Relaxed surfaces of Mo6BaO12 (R-3)

Miller indices refer to the conventional cell with roughly a = 7.6 Å, c = 14.1 Å. A slab's termination, or an adsorbate's site, needn't be the most stable one. Unless it was free, the lattice is the bulk crystal's, which may come from another functional.

A (0001) slab (3 Ba, 18 Mo and 36 O atoms), relaxed in r2SCAN with the first 19 atoms held:
57
Lattice="7.6491 0 0 -3.8245 6.6243 0 0 0 28.6587" pbc="T T F"
Mo -0.518 2.936 12.6
Mo 1.541 4.707 12.6
Mo -1.023 5.605 12.6
O 3.408 0.51 13.608
O 5.503 2.696 13.608
O 2.562 3.418 13.608
O 0.416 1.698 13.726
O -2.562 5.415 13.726
O 2.146 6.136 13.726
Mo 1.023 3.227 14.734
Mo -1.541 4.125 14.734
Mo 0.518 5.896 14.734
Ba 0 0 16.017
O -0.633 2.856 15.975
O 1.668 4.648 15.975
O -1.034 5.745 15.975
O 4.859 0.88 16.059
O 2.157 1.977 16.059
O 4.458 3.768 16.059
Mo 3.99 0.008 8.499
Mo 1.836 3.165 8.499
Mo 5.647 3.452 8.499
O -0.122 2.813 8.626
O 1.449 5.112 8.626
O -1.327 5.323 8.626
O 2.495 1.342 8.743
O 5.24 1.49 8.743
O 3.739 3.793 8.743
Mo 0.713 1.409 9.965
Mo -2.961 5.302 9.965
Mo 2.248 6.538 9.965
O 1.679 0.116 11.157
O 6.709 1.396 11.157
O 3.085 5.112 11.157
O 1.052 3.036 11.407
O -1.721 4.195 11.407
O 0.669 6.018 11.407
Ba 3.825 2.208 11.598
Mo 3.349 0.798 17.294
Mo 5.283 2.501 17.294
Mo 2.842 3.325 17.294
O 1.716 0.498 18.427
O 6.36 1.237 18.427
O 3.398 4.889 18.427
O 1.406 3.095 18.549
O -1.848 3.859 18.549
O 0.442 6.295 18.549
Mo 5.215 0.827 19.833
Mo 1.934 1.694 19.833
Mo 4.325 4.102 19.833
Ba 0 4.416 20.446
O 3.356 0.765 20.601
O 5.309 2.524 20.601
O 2.809 3.336 20.601
O 0.564 1.714 20.863
O -2.622 5.279 20.863
O 2.058 6.255 20.863

A (3-1-24) slab (6 Ba, 36 Mo and 72 O atoms), relaxed in r2SCAN with the first 38 atoms held:
114
Lattice="6.4491 0 0 -2.6232 18.09 0 0 0 26.2954" pbc="T T F"
O -0.125 6.587 12.035
Mo 0.565 8.375 11.982
O -1.217 9.114 12.017
O 1.215 10.373 12.046
O 1.294 16.66 12.008
O 5.21 2.576 12.084
Ba 3.826 5.153 12.127
Mo 4.306 13.574 12.11
Mo 0.723 14.822 12.145
O -1.343 15.4 12.093
Mo 3.093 16.004 12.102
O 2.42 1.192 12.237
O 1.328 3.719 12.219
O 2.442 7.73 12.17
O 3.735 11.736 12.246
Mo 1.936 12.392 12.152
O -0.077 12.996 12.161
O 3.814 18.023 12.208
Mo 0.638 1.931 12.272
O -0.619 4.381 14.049
Mo 2.478 14.186 14.024
O 3.193 3.12 14.134
Mo 1.18 3.725 14.143
O 0.674 8.386 14.126
O 1.788 12.398 14.076
O 0.695 14.924 14.059
O 3.128 16.184 14.087
Mo 0.023 0.112 14.193
O 4.459 0.717 14.203
Mo 2.393 1.295 14.151
Mo 5.259 2.543 14.186
O 1.901 5.744 14.25
Ba -0.71 10.964 14.168
O 4.355 13.541 14.211
O 4.333 7.003 14.278
Mo 2.551 7.742 14.313
O 3.241 9.529 14.261
O -0.802 17.547 14.288
O 5.924 0.828 7.021
O -0.109 15.216 7.059
O 4.128 4.933 7.34
O 1.114 3.806 7.489
O 2.424 1.708 7.629
O -0.249 12.628 7.777
Mo 4.229 0.951 7.954
Mo 0.377 2.092 8.048
O 2.352 13.925 8.034
O 0.889 17.424 8.037
Mo 3.314 3.405 8.119
Mo 5.79 4.406 8.109
O -0.044 6.475 8.097
O -1.221 9.105 8.067
O 1.336 10.162 8.115
O 2.427 7.731 8.166
Mo 0.53 8.378 8.224
Ba 3.875 11.498 8.167
Mo 0.539 14.114 8.157
O 4.275 0.902 9.888
Mo 5.068 2.621 9.925
O 0.529 1.847 9.986
O 3.259 3.478 9.973
O 5.736 4.621 10.007
Mo 2.406 7.777 10.007
Mo 1.169 10.203 10.049
O -0.614 10.863 10.001
O 0.58 14.775 9.977
Mo 0.04 6.596 10.119
O 4.448 7.18 10.116
Mo -1.203 9 10.113
O 3.195 9.617 10.074
O 3.263 15.985 10.113
O 1.814 5.922 10.175
O 1.87 12.226 10.157
O 4.37 13.429 10.157
Mo 2.633 14.205 10.204
Ba -0.563 17.438 10.22
Mo 0.483 1.912 16.091
O 5.195 2.687 16.139
O 1.245 3.89 16.139
O 1.301 10.194 16.12
Ba 1.056 16.769 16.076
O 6.302 0.132 16.182
Mo 1.947 5.914 16.246
O -0.079 6.5 16.222
Mo 4.318 7.117 16.182
O 5.117 8.937 16.179
Mo 3.076 9.52 16.176
O 2.536 1.342 16.319
O 3.73 5.253 16.295
Mo 0.71 8.34 16.288
O 3.829 11.496 16.289
O -0.143 12.638 16.322
O 2.586 14.27 16.31
Mo -1.953 13.495 16.37
O -1.159 15.214 16.407
Mo 2.576 2.003 18.138
Ba 5.69 4.618 18.129
Mo 2.585 7.739 18.072
O 0.689 8.386 18.13
O 1.78 5.954 18.18
O 4.336 7.011 18.229
O 3.159 9.641 18.199
Mo 3.775 11.711 18.186
Mo -0.198 12.712 18.177
Mo 2.739 14.025 18.247
O 0.764 2.192 18.261
Mo -1.113 15.165 18.341
O -0.396 16.782 18.259
O 3.365 3.488 18.519
O 0.691 14.409 18.666
O 2.001 12.311 18.806
O -1.012 11.184 18.956
O 3.224 0.9 19.236
O 3.64 15.289 19.275

A (10-11) slab (2 Ba, 12 Mo and 24 O atoms), relaxed in r2SCAN with the first 14 atoms held:
38
Lattice="6.4491 0 0 -1.9129 6.1588 0 0 0 27.4006" pbc="T T F"
O 2.532 3.402 11.526
Ba 4.536 1.409 12.089
O 4.627 5.574 12.651
O 0.012 3.456 12.903
Mo -0.023 5.41 13.293
O 2.038 1.164 13.505
O 1.99 5.355 13.896
O 4.029 3.35 14.158
Mo 4.057 5.242 14.464
O 5.92 1.176 14.656
Mo -0.638 3.306 14.896
Mo 1.348 0.921 15.277
O 1.239 3.051 15.517
Mo 1.19 5.144 15.709
O 0.021 2.331 7.624
O 4.064 3.937 7.977
O -0.218 5.871 8.188
Mo -0.418 3.92 8.546
Mo 1.307 1.849 8.971
O 3.189 1.649 9.362
Mo 3.077 3.718 9.517
Mo 1.236 5.669 9.5
O 3.075 5.694 9.76
O 5.166 3.577 10.201
O 0.503 1.558 10.637
Mo 0.793 3.487 10.918
O 0.645 5.527 11.296
O 3.091 0.863 16.146
O 3.255 5.058 16.312
O 5.077 3.003 16.677
Mo -1.193 4.886 16.896
O 0.591 0.864 17.265
O 0.57 4.775 17.588
Ba 2.704 2.747 18.084
Mo 6.191 0.571 18.909
O 4.353 4.907 18.925
O 4.586 1.175 19.133
O 0.827 1.336 19.999

A (12-32) slab (5 Ba, 30 Mo and 60 O atoms), relaxed in r2SCAN with the first 32 atoms held:
95
Lattice="10.0049 0 0 -2.4661 10.0883 0 0 0 27.5944" pbc="T T F"
O 1.699 5.783 12.431
O -0.85 7.211 12.525
O -0.884 9.95 12.537
O 9.248 1.425 12.564
O 1.725 2.976 12.614
O -0.645 4.347 12.568
O 4.123 4.254 12.619
Ba 1.691 8.659 12.616
O 6.698 0.018 12.708
O 6.493 2.882 12.664
O 6.605 5.804 12.668
O 4.266 7.367 12.695
O 4.149 1.447 12.802
Mo 5.888 7.34 13.717
Mo -1.761 8.691 13.708
Mo 5.935 9.988 13.737
Mo 5.761 1.57 13.855
Mo 3.452 2.867 13.884
Mo 5.808 4.219 13.875
O 0.008 0.024 14.79
O 7.464 1.453 14.884
O 7.43 4.191 14.897
O 5.091 5.755 14.924
O 5.203 8.677 14.928
O 4.914 0.045 15.027
Ba 0 2.9 14.976
O 2.336 7.211 15.023
O 7.573 7.305 14.973
O -0.034 8.583 14.978
O 2.575 1.608 15.055
O 2.541 4.347 15.067
O -0.008 5.776 15.161
O 4.976 0.037 7.803
O 2.436 4.221 8.026
O 0.018 5.728 7.977
O 2.414 7.206 7.988
O 2.628 1.54 8.078
O -0.066 2.956 8.057
Mo 2.106 8.624 9.04
Mo 1.476 2.926 9.08
Mo 1.641 5.594 9.074
Mo 6.393 0.161 9.236
O 5.717 1.972 9.152
Mo -0.677 4.452 9.152
Mo 3.945 1.293 9.294
O 0.81 9.75 9.938
O 3.33 5.516 10.19
O 1.076 7.151 10.235
O 3.305 2.788 10.29
O 8.363 3.085 10.285
O 8.371 5.814 10.315
O -1.822 8.635 10.306
O 5.704 10.047 10.272
O 0.765 1.485 10.356
Ba 5.806 4.391 10.381
O 5.833 7.211 10.433
O 3.385 8.776 10.472
Mo -0.061 3.027 11.312
Mo 2.379 4.352 11.348
Mo 0.113 5.679 11.368
Mo 7.462 7.344 11.494
Mo 5.164 8.629 11.542
Mo 7.517 9.983 11.483
Mo 6.542 2.921 16.041
Mo 4.19 1.565 16.082
Mo 4.246 4.249 16.066
Mo 1.526 5.834 16.264
Mo -0.679 7.265 16.268
Mo 1.805 8.495 16.266
O 8.256 2.57 17.064
O 5.859 4.339 17.166
Ba 5.915 7.247 17.203
O 0.979 10.068 17.238
O 5.891 1.478 17.298
O 3.51 2.933 17.29
O 3.331 5.731 17.289
O 3.366 8.436 17.339
O 0.692 4.398 17.408
O 8.369 6.03 17.412
O -1.588 8.802 17.451
O 0.665 1.826 17.632
Mo 7.584 1.051 18.251
Mo -0.033 5.967 18.529
Mo 2.357 7.08 18.478
Mo 0.256 8.649 18.475
Mo 0.251 0.249 18.588
Mo 9.27 2.844 18.7
O 6.017 9.711 19.058
O 1.903 0.084 19.513
Ba 2.422 2.897 19.514
O -0.958 4.428 19.58
O 1.714 5.696 19.597
O -0.681 7.346 19.632
O 1.819 8.549 19.565
O 0.105 1.764 19.983
